Relaxed surfaces of LiAgCuS2TeCs3 (P21/m)

Miller indices refer to the conventional cell with roughly a = 13.2 Å, b = 4.5 Å, c = 9.2 Å, beta = 118.8°. A slab's termination, or an adsorbate's site, needn't be the most stable one. Unless it was free, the lattice is the bulk crystal's, which may come from another functional.

A (100) slab (2 Ag, 6 Cs, 2 Cu, 2 Li, 4 S and 2 Te atoms), relaxed in r2SCAN+rVV10 with the first 8 atoms held:
18
Lattice="4.3997 0 0 0 9.0179 0 0 0 29.0831" pbc="T T F"
Cs 3.3 0.264 12.165
Cs 1.1 6.136 13.15
Li 1.1 2.664 13.596
S 3.3 3.766 14.298
S 1.1 0.509 14.785
Li 3.3 1.612 15.487
Cs 3.3 7.157 15.933
Cs 1.1 4.011 16.918
Cs 3.3 2.546 8.427
Te 3.3 6.039 9.916
Cu 1.1 4.675 10.292
S 1.1 2.47 10.932
Ag 3.3 3.808 11.745
Ag 1.1 0.468 17.338
S 3.3 1.806 18.151
Cu 3.3 8.619 18.791
Te 1.1 7.255 19.167
Cs 1.1 1.73 20.656
